Relaxed point defects in SrRhO3 (I4/mcm)

Each is one defect in a periodic cell, named by the atoms that it adds and removes. Nearby atoms may have rearranged, and its site needn't be the most stable one. Unless it was free, the lattice is the bulk crystal's, which may come from another functional.

One O vacancy (O35Rh12Sr12, net moment 14 μB), relaxed in r2SCAN:
59
Lattice="2.7639 -8.2917 -3.9642 8.2917 -2.7639 3.9642 -2.7639 -8.2917 3.9642" pbc="T T T"
Rh 2.771 -8.296 -3.845
Sr 2.858 -11.227 -1.945
O 1.584 -9.828 -0.396
O 7.16 -9.915 -0.274
O 1.207 -7.1 -0.25
O 1.547 -4.285 -0.329
O 4.298 -9.469 -0.248
O 1.588 -15.445 -0.12
Rh 2.74 -8.284 -0.132
O 6.657 -7.175 -0.056
Rh 2.791 -13.826 0.022
O 1.149 -12.679 -0.025
Rh 5.532 -11.061 -0.047
Rh 8.314 -8.271 0.049
O 3.922 -6.714 0.14
O 6.645 -12.693 0.155
O 3.877 -12.18 0.21
O 1.193 -1.549 0.232
O 9.52 -12.233 0.308
Sr 8.147 -10.975 1.897
O 5.574 -10.762 1.91
Sr 5.447 -8.281 1.867
Sr -0.009 -8.214 1.902
Sr 2.82 -16.529 1.98
O 8.054 -14.158 1.994
O 2.548 -14.023 1.988
Sr 5.565 -13.884 2.042
Sr 0.067 -13.703 1.987
Sr 2.731 -10.948 1.959
O 0.185 -10.691 1.967
O 7.897 -8.399 1.988
O 0.313 -5.512 1.98
O 5.686 -5.314 1.998
O 2.704 -3.172 1.96
O 5.832 -16.46 2.056
O 2.515 -8.385 2.082
Sr 2.827 -5.63 2.083
Sr 8.264 -5.459 2.081
O 4.399 -7.147 3.706
O 4.411 -12.692 3.764
O 1.637 -12.165 3.807
O 7.189 -12.135 3.846
Rh 8.295 -13.79 3.936
Rh 5.525 -11.045 3.922
O 3.877 -9.941 3.944
Rh 8.281 -8.286 3.925
Rh 2.775 -13.8 3.955
Rh 0.009 -11.045 3.975
Rh 2.779 -8.298 4.009
Rh 5.535 -5.54 4.024
O 1.66 -6.662 4.111
O 7.196 -6.64 4.055
O 7.141 -17.779 4.215
O 6.682 -9.439 4.194
O 6.696 -14.943 4.321
O 1.206 -9.485 4.301
O 5.398 -11.232 5.849
Sr 2.778 -11.095 5.868
Sr 5.529 -8.354 6.015
